Relaxed surfaces of GaAl3O6 (R-3)

Miller indices refer to the conventional cell with roughly a = 4.9 Å, c = 26.5 Å. A slab's termination, or an adsorbate's site, needn't be the most stable one. Unless it was free, the lattice is the bulk crystal's, which may come from another functional.

A (0001) slab (18 Al, 6 Ga and 36 O atoms), relaxed in r2SCAN with the first 22 atoms held:
60
Lattice="4.816 0 0 -2.408 4.1708 0 0 0 39.603" pbc="T T F"
Ga 2.408 1.39 15.144
Al 0 2.781 15.714
O 3.152 0.091 16.555
O 0.911 1.395 16.555
O 3.161 2.684 16.555
Al 0 0 17.401
Al 2.408 1.39 17.846
O -0.744 1.299 18.693
O 1.655 2.877 18.693
O -0.911 4.166 18.693
Al 0 2.781 19.533
Ga 0 0 20.103
O 0.766 1.551 20.914
O -1.448 2.733 20.914
O 0.682 4.058 20.914
Al 2.408 1.39 21.766
Al 0 2.781 22.226
O 1.726 0.112 23.077
O 3.856 1.438 23.077
O 1.642 2.62 23.077
Ga 0 0 23.889
Al 2.408 1.39 24.459
Al 0 0 7.722
O 0.816 1.486 7.812
O -1.53 2.721 7.812
O 0.713 4.135 7.812
Al 2.408 1.39 8.675
Al 0 2.781 8.916
O 1.632 0.079 9.93
O 3.932 1.374 9.93
O 1.66 2.718 9.93
Al 0 0 10.829
Ga 2.408 1.39 11.333
O 0.69 1.276 12.173
O -1.648 2.935 12.173
O 0.958 4.13 12.173
Al 0 2.781 13.015
Al 0 0 13.493
O -0.682 1.504 14.335
O 1.447 2.829 14.335
O -0.765 4.009 14.335
O 3.32 0.005 25.298
O 0.752 1.294 25.298
O 3.152 2.872 25.298
Al 0 2.781 26.138
Al 0 0 26.596
O -0.757 1.488 27.435
O 1.498 2.771 27.435
O -0.741 4.083 27.435
Al 2.408 1.39 28.284
Ga 0 2.781 28.825
O 3.186 0.144 29.673
O 0.939 1.339 29.673
O 3.098 2.688 29.673
Al 0 0 30.674
Al 2.408 1.39 30.927
O 1.501 0.103 31.826
O 3.976 1.248 31.826
O 1.747 2.819 31.826
Ga 0 2.781 32.033
